Relaxed structures from a DFT study of the fcc Rh(111) / Ir2Si-terminated MnP-type IrSi(101) junction

They can include metastable forms and reference structures, such as a clean host or a free molecule. Learned potentials proposed many of the starting structures, and made any amorphous part.

The stack (37 Ir, 59 Rh and 37 Si atoms), relaxed in r2SCAN under constraints:
133
Lattice="8.2152 0 0 0 9.5351 0 0 0 36" pbc="T T F"
Rh 0 1.603 6.5
Rh 2.738 1.603 6.5
Rh 5.477 1.603 6.5
Rh 1.369 3.986 6.5
Rh 4.108 3.986 6.5
Rh 6.846 3.986 6.5
Rh 0 6.37 6.5
Rh 2.738 6.37 6.5
Rh 5.477 6.37 6.5
Rh 1.369 8.754 6.5
Rh 4.108 8.754 6.5
Rh 6.846 8.754 6.5
Rh 1.369 0.805 8.669
Rh 4.108 0.805 8.669
Rh 6.846 0.805 8.669
Rh 0 3.189 8.669
Rh 2.738 3.189 8.669
Rh 5.477 3.189 8.669
Rh 1.369 5.573 8.669
Rh 4.108 5.573 8.669
Rh 6.846 5.573 8.669
Rh 0 7.957 8.669
Rh 2.738 7.957 8.669
Rh 5.477 7.957 8.669
Rh 5.485 0 10.806
Rh 8.205 0.018 10.799
Rh 1.376 2.4 10.798
Rh 4.111 2.388 10.793
Rh 6.839 2.402 10.806
Rh 0 4.788 10.821
Rh 2.733 4.776 10.813
Rh 5.479 4.771 10.819
Rh 1.361 7.146 10.814
Rh 6.834 7.145 10.822
Rh 4.107 7.15 10.813
Rh 2.745 9.534 10.791
Rh 2.746 1.572 12.939
Rh 8.208 1.648 12.949
Rh 1.368 8.724 12.923
Rh 5.458 1.592 12.962
Rh 1.354 3.974 13.008
Rh 4.105 3.98 12.965
Rh 6.865 3.975 13.021
Rh 2.74 6.351 12.988
Rh 5.447 6.366 13.032
Rh 8.183 6.364 13.029
Rh 6.846 8.714 12.98
Rh 4.14 8.772 12.97
Rh 1.34 0.772 15.047
Rh 6.878 0.768 15.072
Rh 2.805 3.088 15.102
Rh 5.472 3.18 15.139
Rh 2.754 8.113 15.052
Rh 4.088 5.514 15.201
Rh 1.359 5.655 15.217
Rh 5.476 8.005 15.23
Rh 0.024 3.263 15.346
Rh 0.014 7.987 15.26
Rh 6.769 5.638 15.362
Si 5.214 1.226 16.486
Si 2.782 1.252 16.746
Si 2.85 6.724 16.893
Si 8.163 1.425 16.954
Si 1.875 4.143 16.952
Si 6.398 4.12 17.152
Si 7.117 7.133 17.184
Ir 4.032 8.861 17.296
Ir 4.11 3.16 17.519
Ir 1.289 9.125 17.647
Ir 4.954 6.108 17.797
Ir 6.644 9.373 17.849
Ir 0.911 6.167 18.017
Ir 0.1 3.373 18.244
Si 4.745 1.462 19.187
Si 4.85 7.987 19.327
Si 4.629 4.477 19.432
Si 1.007 1.251 19.467
Ir 7.016 7.192 19.731
Si 1.085 7.867 19.738
Ir 2.708 2.846 19.959
Si 1.22 4.691 19.978
Ir 2.969 9.374 19.973
Ir 6.964 1.571 20.07
Ir 2.98 6.366 20.057
Ir 6.932 4.449 20.257
Ir 4.692 1.433 21.742
Ir 0.669 6.324 21.733
Ir 4.843 7.819 21.723
Ir 0.662 9.384 21.683
Ir 0.665 2.909 21.774
Ir 4.646 4.526 21.795
Si 6.518 9.436 21.909
Si 6.486 2.97 22.024
Si 6.477 6.14 21.956
Si 2.913 2.983 22.452
Si 2.976 6.205 22.471
Si 2.972 9.366 22.454
Si 1.053 1.425 23.501
Si 1.053 4.604 23.501
Si 1.053 7.782 23.501
Si 5.734 1.425 24.003
Si 5.734 4.604 24.003
Si 5.734 7.782 24.003
Ir 3.353 1.425 24.246
Ir 7.486 3.014 24.236
Ir 3.353 4.604 24.246
Ir 7.486 6.193 24.236
Ir 3.353 7.782 24.246
Ir 7.486 9.371 24.236
Ir 1.142 1.425 25.979
Ir 5.275 3.014 25.969
Ir 1.142 4.604 25.979
Ir 5.275 6.193 25.969
Ir 1.142 7.782 25.979
Ir 5.275 9.371 25.969
Si 2.894 3.014 26.212
Si 2.894 6.193 26.212
Si 2.894 9.371 26.212
Si 7.576 3.014 26.714
Si 7.576 6.193 26.714
Si 7.576 9.371 26.714
Si 5.688 1.425 27.733
Si 5.688 4.604 27.733
Si 5.688 7.782 27.733
Si 2.155 1.425 28.236
Si 2.155 4.604 28.236
Si 2.155 7.782 28.236
Ir 7.989 1.425 28.479
Ir 3.907 3.014 28.468
Ir 7.989 4.604 28.479
Ir 3.907 6.193 28.468
Ir 7.989 7.782 28.479
Ir 3.907 9.371 28.468

One of the parted halves (60 Rh atoms), relaxed in r2SCAN with the first 24 atoms held:
60
Lattice="8.2152 0 0 0 9.5351 0 0 0 36" pbc="T T F"
Rh 0 1.603 6.5
Rh 2.738 1.603 6.5
Rh 5.477 1.603 6.5
Rh 1.369 3.986 6.5
Rh 4.108 3.986 6.5
Rh 6.846 3.986 6.5
Rh 0 6.37 6.5
Rh 2.738 6.37 6.5
Rh 5.477 6.37 6.5
Rh 1.369 8.754 6.5
Rh 4.108 8.754 6.5
Rh 6.846 8.754 6.5
Rh 1.369 0.805 8.669
Rh 4.108 0.805 8.669
Rh 6.846 0.805 8.669
Rh 0 3.189 8.669
Rh 2.738 3.189 8.669
Rh 5.477 3.189 8.669
Rh 1.369 5.573 8.669
Rh 4.108 5.573 8.669
Rh 6.846 5.573 8.669
Rh 0 7.957 8.669
Rh 2.738 7.957 8.669
Rh 5.477 7.957 8.669
Rh 0.001 0.008 10.826
Rh 2.739 0.008 10.827
Rh 5.478 0.008 10.827
Rh 1.37 2.392 10.827
Rh 4.108 2.391 10.827
Rh 6.847 2.391 10.826
Rh 0.001 4.775 10.826
Rh 2.739 4.775 10.826
Rh 5.477 4.775 10.827
Rh 1.37 7.159 10.826
Rh 4.108 7.159 10.827
Rh 6.847 7.159 10.826
Rh 0.002 1.593 12.992
Rh 2.741 1.593 12.993
Rh 5.479 1.593 12.993
Rh 1.371 3.977 12.993
Rh 4.11 3.977 12.993
Rh 6.848 3.977 12.993
Rh 0.002 6.361 12.993
Rh 2.74 6.361 12.993
Rh 5.479 6.361 12.993
Rh 1.371 8.744 12.992
Rh 4.11 8.745 12.993
Rh 6.848 8.745 12.993
Rh 1.372 0.794 15.11
Rh 4.111 0.795 15.11
Rh 6.849 0.795 15.11
Rh 0.004 3.179 15.11
Rh 2.741 3.179 15.111
Rh 5.479 3.178 15.11
Rh 1.372 5.562 15.11
Rh 4.111 5.563 15.11
Rh 6.849 5.563 15.111
Rh 0.003 7.947 15.11
Rh 2.741 7.947 15.11
Rh 5.479 7.946 15.11

One of the parted halves (60 Rh atoms, net moment 15.8 μB), relaxed in r2SCAN with the first 24 atoms held:
60
Lattice="8.2152 0 0 0 9.5351 0 0 0 36" pbc="T T F"
Rh 0 1.603 6.5
Rh 2.738 1.603 6.5
Rh 5.477 1.603 6.5
Rh 1.369 3.986 6.5
Rh 4.108 3.986 6.5
Rh 6.846 3.986 6.5
Rh 0 6.37 6.5
Rh 2.738 6.37 6.5
Rh 5.477 6.37 6.5
Rh 1.369 8.754 6.5
Rh 4.108 8.754 6.5
Rh 6.846 8.754 6.5
Rh 1.369 0.805 8.669
Rh 4.108 0.805 8.669
Rh 6.846 0.805 8.669
Rh 0 3.189 8.669
Rh 2.738 3.189 8.669
Rh 5.477 3.189 8.669
Rh 1.369 5.573 8.669
Rh 4.108 5.573 8.669
Rh 6.846 5.573 8.669
Rh 0 7.957 8.669
Rh 2.738 7.957 8.669
Rh 5.477 7.957 8.669
Rh 0 0.008 10.829
Rh 2.739 0.007 10.828
Rh 5.478 0.008 10.828
Rh 1.37 2.392 10.828
Rh 4.108 2.392 10.828
Rh 6.847 2.391 10.829
Rh 0.001 4.775 10.828
Rh 2.739 4.775 10.828
Rh 5.477 4.775 10.828
Rh 1.37 7.158 10.829
Rh 4.108 7.158 10.828
Rh 6.847 7.159 10.828
Rh 0.001 1.594 12.993
Rh 2.74 1.594 12.992
Rh 5.478 1.594 12.992
Rh 1.371 3.978 12.992
Rh 4.108 3.977 12.992
Rh 6.848 3.977 12.992
Rh 0.001 6.361 12.993
Rh 2.739 6.36 12.992
Rh 5.478 6.361 12.992
Rh 1.37 8.745 12.992
Rh 4.109 8.745 12.992
Rh 6.848 8.745 12.992
Rh 1.37 0.796 15.113
Rh 4.108 0.796 15.113
Rh 6.846 0.797 15.114
Rh 0.001 3.181 15.113
Rh 2.739 3.18 15.113
Rh 5.477 3.18 15.113
Rh 1.369 5.564 15.114
Rh 4.108 5.563 15.113
Rh 6.846 5.564 15.114
Rh 0.001 7.948 15.114
Rh 2.739 7.948 15.113
Rh 5.477 7.947 15.113

One of the parted halves (36 Ir and 36 Si atoms), relaxed in r2SCAN with the first 36 atoms held:
72
Lattice="8.2152 0 0 0 9.5351 0 0 0 36" pbc="T T F"
Si 1.038 1.437 23.589
Si 1.038 4.615 23.589
Si 1.038 7.794 23.589
Si 5.719 1.437 24.092
Si 5.719 4.615 24.092
Si 5.719 7.794 24.092
Ir 3.338 1.437 24.335
Ir 7.472 3.026 24.324
Ir 3.338 4.615 24.335
Ir 7.472 6.204 24.324
Ir 3.338 7.794 24.335
Ir 7.472 9.383 24.324
Ir 1.127 1.437 26.068
Ir 5.26 3.026 26.058
Ir 1.127 4.615 26.068
Ir 5.26 6.204 26.058
Ir 1.127 7.794 26.068
Ir 5.26 9.383 26.058
Si 2.879 3.026 26.3
Si 2.879 6.204 26.3
Si 2.879 9.383 26.3
Si 7.561 3.026 26.803
Si 7.561 6.204 26.803
Si 7.561 9.383 26.803
Si 5.673 1.437 27.822
Si 5.673 4.615 27.822
Si 5.673 7.794 27.822
Si 2.14 1.437 28.325
Si 2.14 4.615 28.325
Si 2.14 7.794 28.325
Ir 7.974 1.437 28.568
Ir 3.892 3.026 28.557
Ir 7.974 4.615 28.568
Ir 3.892 6.204 28.557
Ir 7.974 7.794 28.568
Ir 3.892 9.383 28.557
Si 1.988 9.371 17.008
Ir 4.258 9.379 17.648
Ir 0.2 1.24 17.693
Ir 4.287 2.975 17.696
Ir 0.224 4.639 17.667
Ir 4.29 6.255 17.694
Ir 0.193 7.962 17.695
Si 1.884 2.931 17.797
Si 1.905 6.309 17.786
Si 6.655 3.009 18.18
Si 6.644 6.225 18.179
Si 6.547 9.382 18.41
Si 4.668 1.395 19.346
Si 4.647 4.615 19.299
Si 4.668 7.834 19.348
Si 1.088 1.349 19.834
Si 1.177 4.617 19.828
Si 1.087 7.878 19.836
Ir 6.937 1.597 20.135
Ir 2.827 2.916 20.098
Ir 6.951 4.615 20.102
Ir 2.83 6.315 20.098
Ir 6.935 7.636 20.136
Ir 2.918 9.381 20.215
Ir 0.656 3.021 21.839
Ir 4.685 4.616 21.803
Ir 0.656 6.211 21.838
Ir 0.596 9.38 21.822
Ir 4.734 1.537 21.852
Ir 4.734 7.694 21.854
Si 6.417 9.383 22.032
Si 6.501 3.068 22.068
Si 6.501 6.163 22.069
Si 2.922 3.03 22.577
Si 2.922 6.2 22.578
Si 2.97 9.383 22.578
